Relaxed structures from a DFT study of the threading screw (c-type) dislocation in AlN (P63mc)

They can include metastable forms and reference structures, such as a clean host or a free molecule. Learned potentials proposed many of the starting structures, and made any amorphous part.

A clean dipole's atoms and cell (336 Al and 336 N atoms), relaxed in r2SCAN:
672
Lattice="17.1488 -18.8218 2.4883 20.1803 18.8218 -2.4861 0 0 9.9566" pbc="T T T"
N 15.038 12.991 -1.37
N 16.576 10.3 -1.319
N 22.774 10.326 -1.296
N 24.328 13.009 -1.291
N 19.677 10.309 -1.233
N 18.132 13.001 -1.183
N 21.23 13.015 -1.161
N 19.682 15.705 -0.961
N 22.779 15.711 -1.002
Al 13.44 8.516 -0.932
Al 25.909 8.525 -0.925
Al 15.002 11.193 -0.822
Al 24.35 11.205 -0.773
Al 14.991 5.819 -0.682
Al 24.322 5.884 -0.706
Al 16.555 8.508 -0.712
Al 22.78 8.536 -0.704
Al 18.117 11.195 -0.656
Al 19.671 8.515 -0.634
Al 21.231 11.208 -0.64
Al 16.567 13.871 -0.609
Al 22.793 13.888 -0.56
Al 18.112 5.824 -0.542
Al 21.229 5.834 -0.547
Al 19.678 13.884 -0.51
Al 16.551 3.136 -0.363
Al 22.806 3.155 -0.389
Al 19.682 3.144 -0.314
Al 18.125 16.562 -0.306
Al 21.232 16.571 -0.291
N 4.126 3.168 -0.245
N 32.135 3.167 -0.094
Al 11.691 0.393 0.03
Al 14.984 0.461 -0.038
Al 18.129 0.458 -0.029
Al 21.248 0.472 -0.01
Al 24.39 0.504 -0.003
N 7.172 3.251 0.033
Al 2.569 2.234 0.207
Al 5.644 2.241 0.338
Al 33.708 2.218 0.288
Al 22.83 -2.211 0.351
N 30.536 5.813 0.404
N 27.589 -3.096 0.472
Al 13.44 -2.217 0.451
Al 30.637 2.261 0.547
N 28.994 3.099 0.539
N 8.812 5.842 0.451
Al 25.958 -2.131 0.612
N 9.855 -0.16 0.6
N 10.368 8.518 0.637
N 28.985 8.51 0.65
Al 24.386 -4.888 0.74
Al 8.719 2.439 0.67
N 10.379 3.196 0.671
Al 32.139 4.909 0.737
N 29.078 -5.813 0.778
N 8.735 -3.107 0.791
Al 7.189 4.98 0.806
N 27.443 5.801 0.837
N 7.246 -5.813 0.908
Al 11.918 -4.899 0.855
N 11.918 5.82 0.907
Al 25.931 -7.597 1.015
N 13.469 8.509 0.968
N 25.885 8.511 0.976
Al 10.391 -7.608 1.094
Al 27.472 -4.896 1.119
N 30.67 -3.135 1.089
Al 10.281 -2.121 1.058
Al 8.778 7.623 1.054
N 15.029 11.195 1.079
N 24.329 11.213 1.128
Al 29.029 4.857 1.187
N 15.012 5.793 1.218
N 24.345 5.8 1.191
N 16.571 8.499 1.189
N 22.779 8.513 1.196
N 18.126 11.203 1.245
Al 8.835 -4.905 1.315
N 5.677 -3.128 1.282
N 25.967 3.04 1.262
Al 10.325 4.914 1.288
N 19.676 8.506 1.267
N 21.227 11.212 1.26
N 16.583 13.895 1.291
N 22.779 13.911 1.341
Al 7.287 -7.612 1.441
Al 29.034 -7.607 1.365
N 33.736 -3.131 1.435
N 13.46 3.06 1.365
N 18.124 5.802 1.36
N 21.237 5.803 1.354
Al 11.885 7.617 1.425
Al 27.469 7.597 1.404
N 19.679 13.905 1.389
N 16.577 3.098 1.541
N 22.829 3.086 1.518
Al 13.442 10.302 1.531
Al 30.608 -4.947 1.585
Al 29.06 -2.369 1.553
N 29.178 -0.473 1.556
N 19.698 3.106 1.588
Al 25.91 10.301 1.575
N 18.127 16.592 1.592
N 21.227 16.601 1.609
Al 5.721 -4.943 1.723
N 7.065 -0.47 1.663
N 32.276 -0.459 1.748
Al 27.537 2.018 1.749
Al 13.433 4.91 1.736
Al 25.939 4.9 1.683
Al 14.995 7.609 1.711
Al 24.357 7.615 1.707
Al 15.008 12.972 1.717
N 1.041 -0.42 1.798
N 4.111 -0.409 1.754
N 35.293 -0.425 1.803
N 15.055 0.386 1.845
Al 16.56 10.296 1.76
Al 19.678 10.303 1.845
Al 22.795 10.308 1.782
Al 24.352 12.992 1.791
Al 7.219 -2.288 1.877
N 11.948 0.238 1.94
N 18.161 0.414 1.865
N 21.287 0.414 1.883
N 24.491 0.355 1.906
Al 22.808 4.92 1.942
Al 18.117 7.614 1.861
Al 21.238 7.616 1.86
Al 18.121 12.985 1.896
Al 21.237 12.994 1.917
Al 32.174 -2.29 2.044
Al 11.991 2.104 1.993
Al 16.559 4.926 1.963
Al 19.683 4.931 2.024
Al 4.156 -2.251 2.106
N 2.575 2.273 2.107
Al 19.677 15.674 2.117
Al 22.793 15.681 2.077
N 15.06 -15.673 2.229
N 18.17 -15.667 2.18
N 16.593 -2.286 2.177
N 19.719 -2.271 2.164
N 22.849 -2.28 2.244
Al 8.589 0.462 2.183
Al 15.031 2.226 2.185
Al 24.402 2.22 2.158
N 5.672 2.266 2.229
N 33.689 2.26 2.191
N 13.476 -2.345 2.333
N 27.984 0.148 2.324
Al 18.14 2.245 2.258
Al 21.264 2.249 2.26
N 16.601 -12.993 2.413
N 19.719 -12.98 2.42
N 18.158 -4.952 2.385
N 21.28 -4.944 2.435
Al 30.796 0.469 2.391
N 30.611 2.287 2.398
N 18.158 -10.308 2.508
N 16.598 -7.636 2.529
N 19.718 -7.622 2.515
N 15.041 -4.97 2.485
N 26 -2.299 2.522
Al 2.581 0.438 2.483
Al 5.636 0.415 2.504
Al 33.761 0.419 2.528
Al 36.827 0.434 2.499
N 8.743 2.308 2.505
N 13.477 -12.994 2.557
N 22.826 -12.949 2.585
N 15.037 -10.319 2.585
N 21.275 -10.29 2.58
N 22.842 -7.617 2.648
N 24.404 -4.941 2.635
Al 13.539 -0.492 2.596
Al 16.616 -0.451 2.553
Al 19.72 -0.439 2.559
Al 22.854 -0.441 2.584
N 32.109 4.932 2.637
Al 16.624 -16.594 2.694
N 13.479 -7.652 2.689
N 11.918 -5.003 2.736
N 7.234 4.955 2.701
N 11.913 -10.316 2.809
N 24.402 -10.297 2.8
Al 18.16 -3.13 2.832
Al 26.08 -0.465 2.784
Al 4.12 3.129 2.836
Al 18.162 -13.9 2.929
N 25.958 -7.622 2.914
Al 15.057 -3.15 2.932
Al 21.275 -3.12 2.873
N 10.335 -2.377 2.911
Al 15.057 -13.907 2.99
Al 21.261 -13.887 3.008
N 10.356 -7.626 2.995
Al 19.715 -5.814 3.034
N 27.514 -4.958 3.018
Al 24.393 -3.112 3.049
Al 32.126 3.1 3.019
N 8.817 7.602 2.955
Al 16.608 -11.214 3.092
Al 19.712 -11.2 3.093
Al 18.161 -8.514 3.107
Al 16.611 -5.83 3.056
Al 7.224 3.117 3.081
N 28.954 4.886 3.095
Al 13.5 -11.218 3.241
Al 22.81 -11.18 3.248
Al 15.057 -8.53 3.191
Al 21.266 -8.499 3.17
Al 13.508 -5.856 3.229
Al 22.825 -5.809 3.16
N 8.787 -4.939 3.218
Al 11.975 -3.218 3.226
N 10.374 4.853 3.194
N 7.249 -7.613 3.343
N 29.07 -7.618 3.265
N 11.918 7.59 3.325
N 27.427 7.602 3.308
Al 11.944 -8.529 3.421
Al 24.373 -8.506 3.377
Al 25.92 -5.829 3.449
N 29.116 -2.424 3.388
N 13.47 10.297 3.432
Al 10.391 -11.227 3.532
N 30.649 -4.954 3.486
Al 8.779 5.805 3.525
Al 30.566 5.79 3.465
N 25.883 10.311 3.475
Al 10.395 -5.84 3.583
N 5.688 -4.916 3.625
Al 27.468 -3.202 3.607
Al 10.371 -0.707 3.597
N 13.483 4.894 3.632
N 25.846 4.925 3.565
N 15.022 7.603 3.611
N 24.322 7.625 3.603
N 15.018 13.006 3.617
Al 8.837 -8.526 3.746
Al 27.48 -8.513 3.692
N 27.279 2.164 3.655
Al 28.869 3.134 3.714
Al 10.333 8.51 3.718
Al 29.016 8.5 3.727
N 16.573 10.306 3.66
N 19.678 10.314 3.746
N 22.782 10.325 3.681
N 24.346 13.029 3.692
N 7.206 -2.26 3.751
Al 10.299 3.054 3.809
N 22.769 4.909 3.84
N 18.124 7.611 3.76
N 21.227 7.615 3.759
N 18.125 13.012 3.796
N 21.235 13.02 3.818
Al 29.034 -5.834 3.855
Al 8.804 -3.187 3.885
N 32.177 -2.254 3.934
Al 29.16 -0.638 3.908
N 8.861 0.163 3.938
N 11.979 2.144 3.853
N 16.577 4.91 3.862
N 19.676 4.916 3.922
Al 27.446 5.824 3.923
Al 7.28 -5.837 3.989
N 4.146 -2.215 4.007
N 24.281 2.186 4.039
Al 11.884 5.805 3.968
Al 13.439 8.509 4.044
N 19.677 15.711 4.018
N 22.797 15.723 3.979
N 15.05 2.206 4.081
Al 25.907 8.518 4.053
Al 30.601 -3.217 4.224
N 30.675 0.425 4.225
N 18.139 2.22 4.156
N 21.225 2.219 4.156
Al 14.996 11.201 4.156
Al 24.358 11.214 4.204
Al 25.847 3.171 4.31
Al 15 5.829 4.291
Al 24.334 5.85 4.259
Al 16.555 8.514 4.265
Al 19.675 8.519 4.343
Al 22.79 8.53 4.269
Al 18.115 11.202 4.322
Al 21.235 11.21 4.337
Al 5.722 -3.153 4.389
N 16.66 -0.488 4.444
N 33.72 0.448 4.422
N 2.604 0.468 4.382
N 5.728 0.461 4.389
N 36.821 0.463 4.397
Al 13.468 3.158 4.431
Al 18.118 5.831 4.436
Al 21.234 5.834 4.429
Al 16.553 13.888 4.366
Al 22.801 13.897 4.419
Al 33.71 -3.16 4.516
N 13.675 -0.542 4.451
N 19.71 -0.477 4.452
N 22.772 -0.495 4.465
Al 19.677 13.889 4.468
N 16.618 -16.555 4.595
N 25.835 -0.548 4.638
Al 16.579 3.148 4.622
Al 22.784 3.149 4.61
N 18.164 -3.161 4.732
Al 7.359 -0.452 4.675
Al 19.683 3.149 4.667
N 4.163 3.154 4.734
Al 18.115 16.565 4.676
Al 21.237 16.574 4.687
N 18.164 -13.872 4.829
N 15.054 -3.179 4.828
N 21.277 -3.156 4.774
Al 4.17 -0.462 4.846
Al 32.137 -0.484 4.797
N 15.045 -13.878 4.89
N 21.279 -13.867 4.908
N 19.724 -5.833 4.934
Al 1.051 -0.46 4.877
Al 35.273 -0.473 4.886
Al 12.233 0.446 4.945
Al 15.14 0.447 4.938
Al 18.175 0.457 4.947
Al 24.285 0.451 4.946
N 32.052 3.114 4.926
N 16.604 -11.202 4.993
N 19.723 -11.19 4.994
N 18.164 -8.517 5.008
N 16.606 -5.846 4.956
N 24.391 -3.171 4.954
Al 21.242 0.456 4.951
N 7.33 3.144 5.006
N 13.479 -11.208 5.142
N 22.84 -11.185 5.148
N 15.048 -8.54 5.092
N 21.284 -8.508 5.071
N 13.507 -5.903 5.13
N 22.846 -5.835 5.062
N 12.012 -3.35 5.103
Al 19.712 -2.233 5.244
Al 2.586 2.231 5.181
Al 15.063 -15.703 5.308
Al 18.169 -15.694 5.262
N 11.915 -8.537 5.323
N 24.407 -8.52 5.279
Al 16.615 -2.241 5.261
Al 22.811 -2.228 5.333
N 10.945 -0.851 5.264
Al 27.262 0.317 5.328
Al 5.703 2.22 5.289
Al 33.674 2.209 5.264
N 10.354 -11.227 5.431
N 25.964 -5.845 5.353
Al 13.507 -2.252 5.404
N 8.828 5.839 5.423
N 30.525 5.831 5.362
Al 16.608 -13.01 5.492
Al 19.713 -13 5.497
N 10.356 -5.853 5.49
Al 18.162 -4.927 5.464
Al 21.269 -4.922 5.513
N 27.502 -3.2 5.482
Al 30.532 2.15 5.538
Al 13.501 -13.017 5.638
Al 18.16 -10.311 5.586
N 8.801 -8.529 5.647
N 27.518 -8.527 5.594
Al 16.609 -7.625 5.608
Al 19.714 -7.613 5.594
Al 15.06 -4.942 5.559
Al 25.899 -2.28 5.617
N 28.903 3.15 5.577
N 10.369 8.528 5.618
N 28.984 8.527 5.627
Al 22.808 -12.988 5.668
Al 15.056 -10.329 5.665
Al 21.265 -10.299 5.659
Al 22.824 -7.612 5.727
Al 24.371 -4.926 5.717
N 28.772 -0.552 5.668
N 10.4 3.136 5.725
Al 32.114 4.9 5.699
Al 13.514 -7.66 5.775
N 29.073 -5.832 5.757
N 8.808 -3.159 5.765
Al 7.219 4.951 5.759
N 27.414 5.844 5.82
Al 11.941 -10.331 5.885
Al 24.379 -10.309 5.877
N 7.252 -5.821 5.89
Al 12.002 -5.029 5.859
Al 10.532 -2.517 5.894
Al 8.766 2.392 5.946
N 11.933 5.83 5.863
N 13.469 8.523 5.945
Al 25.929 -7.616 5.998
Al 8.78 7.627 6.033
N 25.878 8.539 5.954
Al 10.39 -7.637 6.073
Al 27.47 -4.932 6.125
N 30.595 -3.115 6.11
N 15.023 11.216 6.056
N 24.332 11.231 6.104
N 25.733 3.268 6.166
Al 10.336 4.943 6.239
Al 29.031 4.946 6.163
N 15.029 5.83 6.193
N 24.279 5.885 6.152
N 16.572 8.518 6.165
N 19.67 8.518 6.243
N 22.761 8.545 6.168
N 18.125 11.212 6.222
N 21.224 11.225 6.236
Al 29.035 -7.617 6.344
Al 8.842 -4.938 6.307
N 5.743 -3.066 6.29
N 13.52 3.172 6.318
N 18.121 5.816 6.336
N 21.216 5.825 6.329
N 16.585 13.904 6.263
N 22.784 13.919 6.317
Al 7.286 -7.62 6.422
N 33.707 -3.104 6.414
Al 28.987 -2.164 6.402
Al 11.886 7.626 6.398
Al 27.465 7.635 6.39
N 19.681 13.909 6.366
N 16.584 3.118 6.521
N 22.762 3.129 6.507
Al 13.44 10.317 6.509
Al 30.577 -4.926 6.578
N 7.35 -0.242 6.646
N 19.676 3.121 6.567
Al 25.915 10.327 6.554
N 18.14 16.596 6.573
N 21.235 16.603 6.585
Al 5.747 -4.91 6.701
N 4.166 -0.391 6.742
N 32.103 -0.376 6.722
Al 27.309 2.516 6.667
Al 13.457 4.973 6.729
Al 25.848 5.033 6.659
Al 15.001 7.633 6.692
Al 24.332 7.667 6.687
Al 16.557 10.311 6.737
Al 15.001 12.997 6.689
Al 7.324 -2.157 6.804
N 1.047 -0.417 6.775
N 35.262 -0.424 6.782
N 15.143 0.416 6.835
N 18.162 0.421 6.848
N 24.151 0.415 6.823
N 12.344 0.577 6.759
Al 18.115 7.625 6.838
Al 21.23 7.633 6.837
Al 19.676 10.312 6.823
Al 22.791 10.329 6.76
Al 24.361 13.007 6.766
N 21.199 0.422 6.853
Al 11.989 2.316 6.899
Al 16.561 4.941 6.942
Al 22.782 4.955 6.922
Al 18.122 12.99 6.872
Al 21.239 13.001 6.895
Al 32.126 -2.249 6.995
Al 10.772 -0.37 7.046
N 26.847 0.749 6.991
Al 19.674 4.942 7.002
N 19.709 -2.272 7.148
Al 4.183 -2.233 7.09
N 2.577 2.279 7.079
Al 24.338 2.263 7.11
Al 19.686 15.674 7.096
Al 22.802 15.684 7.054
N 15.038 -15.681 7.208
N 18.174 -15.673 7.161
N 16.605 -2.276 7.163
N 22.815 -2.271 7.24
N 5.684 2.326 7.182
Al 15.026 2.255 7.155
Al 18.129 2.252 7.237
Al 21.23 2.257 7.232
N 33.677 2.271 7.161
N 13.492 -2.246 7.307
N 16.597 -12.998 7.393
N 19.726 -12.989 7.398
N 18.157 -4.955 7.365
N 21.277 -4.952 7.414
Al 5.719 0.467 7.43
N 13.466 -13.005 7.538
N 18.158 -10.311 7.487
N 16.594 -7.633 7.509
N 19.718 -7.628 7.494
N 15.035 -4.951 7.461
N 25.921 -2.261 7.496
Al 16.634 -0.441 7.546
Al 19.684 -0.439 7.547
Al 2.598 0.444 7.454
Al 33.721 0.431 7.479
Al 36.821 0.435 7.471
N 30.549 2.275 7.452
N 22.846 -12.978 7.565
N 15.033 -10.318 7.566
N 21.281 -10.3 7.559
N 22.844 -7.621 7.628
N 24.398 -4.939 7.619
Al 13.612 -0.399 7.615
Al 22.706 -0.43 7.591
Al 25.612 -0.445 7.62
N 7.224 5.02 7.648
N 32.107 4.951 7.593
Al 16.616 -16.596 7.67
N 13.476 -7.63 7.677
Al 30.727 0.483 7.663
N 11.912 -10.307 7.785
N 24.409 -10.296 7.777
N 11.93 -4.926 7.763
Al 18.155 -3.134 7.813
N 10.438 -2.173 7.768
N 8.718 2.435 7.78
Al 4.109 3.14 7.81
Al 18.163 -13.903 7.907
N 25.967 -7.597 7.899
Al 15.046 -3.123 7.888
Al 21.257 -3.131 7.853
Al 8.755 0.587 7.873
N 8.812 7.633 7.932
Al 15.05 -13.912 7.97
Al 21.27 -13.898 7.99
N 10.357 -7.601 7.973
Al 16.603 -5.822 8.032
Al 19.712 -5.82 8.013
N 27.534 -4.868 8.026
Al 24.364 -3.122 8.043
Al 32.144 3.124 7.971
N 29.016 4.998 8.049
Al 16.605 -11.215 8.072
Al 19.714 -11.205 8.071
Al 18.159 -8.515 8.085
Al 21.268 -8.505 8.149
Al 22.822 -5.813 8.142
Al 7.119 3.235 8.12
N 10.379 4.956 8.131
Al 13.494 -11.22 8.22
Al 22.82 -11.189 8.223
Al 15.052 -8.523 8.173
N 29.07 -7.591 8.246
Al 13.508 -5.825 8.224
N 8.809 -4.855 8.205
Al 11.961 -3.092 8.233
N 7.259 -7.584 8.322
N 11.923 7.609 8.3
N 27.432 7.628 8.289
Al 11.943 -8.515 8.4
Al 24.381 -8.498 8.355
Al 25.936 -5.789 8.429
N 29.167 -2.062 8.371
N 13.472 10.305 8.409
Al 10.394 -11.209 8.506
N 30.634 -4.893 8.474
Al 27.527 -3.044 8.534
N 27.363 2.681 8.481
Al 8.768 5.844 8.504
Al 30.606 5.846 8.457
N 25.882 10.319 8.454
Al 10.396 -5.805 8.56
N 5.708 -4.887 8.597
Al 29.045 3.244 8.626
N 13.465 4.898 8.632
N 25.82 5.025 8.555
N 15.02 7.601 8.594
N 24.309 7.654 8.587
Al 8.842 -8.507 8.727
Al 27.484 -8.499 8.671
N 7.25 -2.128 8.698
N 18.123 7.606 8.739
N 21.222 7.617 8.739
Al 10.334 8.525 8.694
Al 29.024 8.518 8.706
Al 29.036 -5.8 8.838
Al 8.9 -3.058 8.837
Al 27.338 0.846 8.776
N 11.891 2.201 8.769
Al 10.344 3.206 8.778
N 16.569 4.907 8.842
N 22.767 4.93 8.824
N 32.221 -2.211 8.888
N 19.672 4.914 8.903
Al 27.468 5.842 8.893
Al 7.302 -5.799 8.968
N 4.158 -2.201 8.986
N 24.351 2.252 9.011
Al 11.88 5.835 8.964
N 15.003 2.212 9.055
N 18.125 2.22 9.137
N 21.236 2.225 9.133
Al 30.601 -3.117 9.15
Al 5.752 -3.132 9.34
N 2.588 0.48 9.349
N 5.674 0.518 9.324
Al 25.88 3.288 9.33
N 16.561 -0.467 9.442
N 19.696 -0.463 9.446
N 33.776 0.471 9.368
N 36.836 0.469 9.367
Al 13.395 3.113 9.412
Al 33.723 -3.162 9.489
N 13.361 -0.45 9.504
N 22.819 -0.443 9.494
N 25.95 -0.353 9.493
N 30.791 0.466 9.498
N 16.613 -16.555 9.569
Al 29.176 -0.429 9.598
N 18.142 -3.145 9.713
N 18.162 -13.869 9.806
N 14.986 -3.137 9.794
N 21.284 -3.139 9.752
Al 7.142 -0.492 9.784
Al 32.286 -0.515 9.835
Al 4.138 -0.446 9.809
N 8.72 0.564 9.789
N 15.045 -13.876 9.869
N 21.274 -13.853 9.889
N 16.584 -5.823 9.933
N 19.719 -5.819 9.913
N 24.446 -3.108 9.941
Al 1.052 -0.459 9.853
Al 35.303 -0.467 9.859
N 16.599 -11.192 9.971
N 19.719 -11.181 9.971
N 18.157 -8.505 9.986
N 21.282 -8.491 10.048
N 22.856 -5.809 10.042
N 13.479 -11.196 10.119
N 22.833 -11.158 10.12
N 15.032 -8.51 10.072
N 13.453 -5.816 10.118
N 11.788 -3.08 10.142
Al 18.167 -15.693 10.237
Al 16.577 -2.231 10.236
Al 19.705 -2.228 10.223
Al 15.063 -15.702 10.286
N 11.913 -8.508 10.298
N 24.408 -8.498 10.254
N 25.975 -5.811 10.325
N 10.372 -11.188 10.407
Al 18.152 -4.916 10.443
Al 16.607 -13.004 10.47
Al 19.707 -12.991 10.477
N 10.331 -5.82 10.453
Al 15.039 -4.911 10.545
Al 21.269 -4.909 10.493
Al 13.503 -13.008 10.611
Al 22.795 -12.952 10.642
Al 15.052 -10.31 10.642
Al 18.156 -10.302 10.565
Al 21.259 -10.282 10.637
N 8.805 -8.511 10.625
N 27.52 -8.51 10.57
Al 16.601 -7.61 10.586
Al 19.71 -7.601 10.572
Al 22.825 -7.594 10.704
Al 13.494 -7.61 10.75
Al 11.952 -10.302 10.865
Al 24.373 -10.287 10.855
